Relaxed point defects in TaZn2Cu3O6 (C2/m)

Each is one defect in a periodic cell, named by the atoms that it adds and removes. Nearby atoms may have rearranged, and its site needn't be the most stable one. Unless it was free, the lattice is the bulk crystal's, which may come from another functional.

O in place of one Ta atom (Cu24O49Ta7Zn16, charge -7), loosely relaxed in r2SCAN:
96
Lattice="10.7091 0 -0.0021 -1.7872 9.2521 5.7829 -1.7872 -9.2521 5.7829" pbc="T T T"
O 1.72 -0.116 1.002
O 4.527 1.479 0.991
O 9.498 -1.708 1.146
O 4.718 -1.379 1.056
O 9.9 1.552 1.137
O 6.902 0.259 1.292
Cu 1.7 -0.007 2.833
Cu 4.47 1.471 2.824
Cu -0.893 -4.613 2.918
Cu 9.522 -1.554 2.932
Cu 4.619 -1.386 2.887
Cu -0.829 1.394 2.921
Cu 1.84 3.114 2.944
Cu 7.095 3.2 2.918
Cu 1.864 -3.175 3.015
Cu 7.097 -2.947 2.96
Cu 6.988 0.028 3.077
O 6.95 -6.018 4.608
O 1.785 -5.81 4.611
O -0.81 4.334 4.613
O 2.209 5.833 4.619
O 7.004 5.976 4.629
O 4.524 -4.505 4.701
O -0.831 -4.408 4.712
O 4.373 -1.383 4.714
O 1.805 0.032 4.693
O -0.978 1.353 4.749
O 4.364 1.452 4.661
O 7.112 3.095 4.749
O 1.716 3.183 4.747
O 4.654 4.499 4.704
O -0.04 6.787 4.744
O 1.734 -3.052 4.816
O 7.054 -2.995 4.785
O -1.073 -1.434 4.772
O 7.151 -0.016 4.907
Zn 6.785 7.889 5.227
Ta 0.775 4.907 5.547
Zn -1.636 -8.637 5.571
Ta 0.746 -4.699 5.744
Ta 6.286 -4.615 5.656
Zn 0.848 -1.522 5.735
Zn 3.515 -3.054 5.788
Ta 3.511 0.051 5.754
Zn 6.198 1.583 5.781
Zn 0.843 1.668 5.752
Zn -1.786 3.101 5.808
Zn 3.496 3.209 5.765
Ta 6.298 4.677 5.841
Zn 0.998 -7.797 5.872
Zn 3.497 -6.046 5.905
Zn -1.817 -3.076 5.888
Ta -1.805 -0.002 5.946
Zn 1.17 7.866 5.935
Zn 6.201 -1.495 6.02
Zn 3.649 6.181 5.95
Zn -1.466 7.128 5.973
Zn 6.421 -7.589 6.143
O 0.025 -3.072 6.822
O 5.286 -3.088 6.793
O 2.682 1.526 6.791
O 5.318 3.076 6.789
O 0.049 3.246 6.757
O 2.502 4.664 6.828
O 0.242 -6.044 6.949
O 5.381 -5.972 6.856
O 2.557 -4.536 6.853
O 7.775 -4.444 6.857
O 2.697 -1.376 6.867
O -0.051 0.014 6.87
O 5.166 0.069 6.915
O 8.08 1.509 6.88
O 7.88 4.465 6.909
O 8.079 -1.419 7.038
O 5.344 5.892 6.976
O 0.15 6.04 7.012
Cu 7.928 -4.637 8.633
Cu 5.238 -3.236 8.602
Cu 0.219 -3.089 8.634
Cu 2.53 1.801 8.604
Cu 5.182 3.004 8.602
Cu 0.086 3.293 8.579
Cu 2.696 -4.609 8.677
Cu 2.654 -1.616 8.692
Cu 0.149 -0.073 8.695
Cu -2.328 1.672 8.676
Cu 2.544 4.636 8.656
Cu 4.822 0.286 8.75
Cu -2.467 -1.782 8.887
O 6.747 -0.807 10.157
O -2.211 1.782 10.434
O 2.249 1.814 10.4
O 2.708 -1.642 10.533
O 0.338 -0.096 10.498
O 4.211 0.351 10.513
Ta 2.194 0.104 11.327

O in place of one Ta atom (Cu24O49Ta7Zn16, charge -4, atomic moments summing to 1 μB), loosely relaxed in r2SCAN:
96
Lattice="10.7091 0 -0.0021 -1.7872 9.2521 5.7829 -1.7872 -9.2521 5.7829" pbc="T T T"
Ta 5.389 -0.004 0.027
O 4.461 -1.457 1.008
O 7.06 0.022 1.04
O 4.419 1.44 1.007
O 1.982 -0.036 1.101
O 0.646 -0.183 1.707
Cu 9.554 -1.977 2.808
Cu 4.435 -1.479 2.849
Cu 7.116 0 2.846
Cu 4.402 1.464 2.849
Cu 9.564 2.012 2.813
Cu 4.56 -4.671 2.942
Cu 1.772 -3.168 2.945
Cu 2.196 0.008 2.924
Cu 1.751 3.141 2.941
Cu 4.56 4.67 2.944
Cu 6.934 -3.211 2.966
Cu 6.948 3.222 2.956
O 7.019 -5.96 4.607
O -0.932 -1.478 4.577
O -0.928 1.477 4.571
O 7.007 5.979 4.604
O 1.743 -6.003 4.733
O 4.398 -1.429 4.681
O 1.942 0.003 4.738
O 7.211 0.004 4.658
O 4.4 1.433 4.679
O 1.749 6.01 4.734
O -0.82 -4.655 4.805
O 4.612 -4.644 4.762
O 1.74 -3.166 4.768
O 7.046 -3.214 4.782
O 1.749 3.161 4.762
O 7.05 3.229 4.774
O -0.805 4.641 4.805
O 4.612 4.649 4.763
Zn 0.853 7.757 5.545
Zn 0.843 -7.759 5.599
Zn 6.39 -7.799 5.635
Zn 8.939 -6.445 5.583
Zn 3.542 -6.144 5.641
Zn 8.9 -3.064 5.64
Ta 8.937 0.003 5.647
Zn 8.898 3.07 5.638
Zn 6.423 7.819 5.564
Zn 3.62 -3.143 5.669
Zn 6.279 -1.626 5.747
Zn 0.91 -1.542 5.667
Zn 0.911 1.539 5.67
Zn 6.28 1.637 5.732
Zn 3.635 3.144 5.681
Zn 3.543 6.144 5.654
Zn -1.735 6.449 5.704
Ta 0.848 -4.651 5.942
Ta 3.642 -0.001 5.896
Ta 0.854 4.633 5.932
Ta 6.368 -4.838 6.055
Ta 6.369 4.857 6.05
O -0.046 -0.002 6.704
O 5.363 -3.162 6.776
O 0.037 -3.076 6.831
O 2.767 -1.48 6.836
O 8.13 -1.389 6.768
O 5.384 0.007 6.789
O 8.141 1.414 6.755
O 2.774 1.484 6.835
O 0.046 3.067 6.834
O 5.386 3.164 6.778
O 7.515 -6.765 6.86
O 0.035 -6.118 6.908
O 5.061 -5.978 6.922
O 2.529 -4.576 6.916
O 2.536 4.562 6.912
O 5.051 5.955 6.937
O 0.041 6.097 6.912
O 7.472 6.793 6.863
O 7.94 -4.224 6.966
O 7.962 4.269 6.952
Cu 0.051 0.002 8.549
Cu 5.254 -3.221 8.587
Cu -2.583 -1.56 8.598
Cu 5.363 0.035 8.632
Cu -2.539 1.552 8.587
Cu 5.263 3.222 8.587
Cu -0.078 -3.114 8.672
Cu 2.742 -1.512 8.671
Cu 2.74 1.514 8.671
Cu -0.076 3.111 8.673
Cu -2.644 -4.422 8.767
Cu -2.632 4.445 8.759
O -2.57 -1.635 10.376
O 0.198 -0.005 10.382
O 5.353 0.038 10.413
O -2.541 1.601 10.366
O 2.659 -1.467 10.507
O 2.639 1.474 10.506

O in place of one Ta atom (Cu24O49Ta7Zn16, charge -6, atomic moments summing to 1 μB), loosely relaxed in r2SCAN:
96
Lattice="10.7091 0 -0.0021 -1.7872 9.2521 5.7829 -1.7872 -9.2521 5.7829" pbc="T T T"
O 4.681 -1.358 1.011
O 1.709 -0.262 0.967
O 4.549 1.48 0.988
O 9.923 1.462 1.106
O 9.508 -1.649 1.163
O 6.913 0.247 1.304
Cu 4.561 -1.355 2.843
Cu 1.731 -0.076 2.809
Cu 4.494 1.493 2.819
Cu 9.8 -4.655 2.92
Cu -0.839 1.305 2.895
Cu 1.877 3.175 2.936
Cu 7.075 3.209 2.915
Cu 4.464 4.642 2.905
Cu 7.095 -2.962 2.957
Cu 9.462 -1.5 2.962
Cu 1.908 -3.22 3.089
Cu 6.998 0.027 3.088
O 6.976 -6.044 4.616
O 1.804 -5.819 4.602
O -0.828 4.3 4.594
O 6.99 5.999 4.612
O 4.536 -4.502 4.694
O -0.801 -4.436 4.71
O 4.369 -1.373 4.684
O 1.809 0.044 4.669
O -1.004 1.329 4.726
O 4.366 1.472 4.653
O 7.075 3.113 4.745
O 1.718 3.236 4.735
O 4.595 4.555 4.725
O 2.051 5.985 4.679
O 7.063 -2.998 4.779
O -1.092 -1.459 4.806
O -0.287 6.855 4.848
O 1.741 -3.048 4.87
O 7.15 -0.018 4.919
Zn 6.926 7.862 5.222
Zn -1.634 -8.677 5.5
Ta 6.297 -4.627 5.634
Ta 0.713 4.873 5.575
Zn 1.247 7.85 5.647
Ta 3.52 0.058 5.728
Zn 0.836 1.659 5.672
Ta 0.769 -4.717 5.75
Zn 3.529 -3.048 5.809
Zn 0.851 -1.522 5.776
Zn 6.181 1.591 5.79
Zn 8.894 3.086 5.797
Zn 3.485 3.208 5.792
Ta 6.288 4.701 5.833
Zn 1.013 -7.824 5.902
Zn 3.519 -6.056 5.898
Zn -1.806 -3.096 5.874
Zn 3.632 6.17 5.945
Zn 6.199 -1.494 6.002
Ta -1.819 -0.008 5.962
Zn 6.427 -7.594 6.15
Zn -1.234 7.224 6.544
O 0.042 3.198 6.738
O 0.016 -3.105 6.849
O 5.299 -3.086 6.781
O -0.045 0.022 6.842
O 2.678 1.523 6.784
O 5.311 3.098 6.79
O 2.486 4.665 6.823
O 0.263 -6.087 6.938
O 5.409 -5.969 6.861
O 2.575 -4.553 6.862
O 7.781 -4.427 6.857
O 2.702 -1.362 6.857
O 5.161 0.075 6.913
O 8.076 1.521 6.878
O 7.865 4.478 6.907
O 5.348 5.923 6.967
O 8.074 -1.403 7.103
O 0.129 5.913 7.093
Cu 7.909 -4.634 8.625
Cu 5.235 -3.243 8.586
Cu 0.203 0.109 8.649
Cu 2.551 1.774 8.602
Cu 5.204 3.033 8.604
Cu 0.09 3.209 8.57
Cu 2.561 4.645 8.649
Cu 0.191 -3.17 8.652
Cu 2.639 -1.594 8.672
Cu -2.276 1.69 8.665
Cu 4.999 0.245 8.807
Cu -2.701 -1.761 8.992
O 6.627 -0.594 9.781
O 0.358 0.021 10.449
O -2.17 1.713 10.431
O 2.349 1.812 10.415
O 2.624 -1.639 10.494
O 4.261 0.278 10.544
Ta 2.225 0.088 11.332
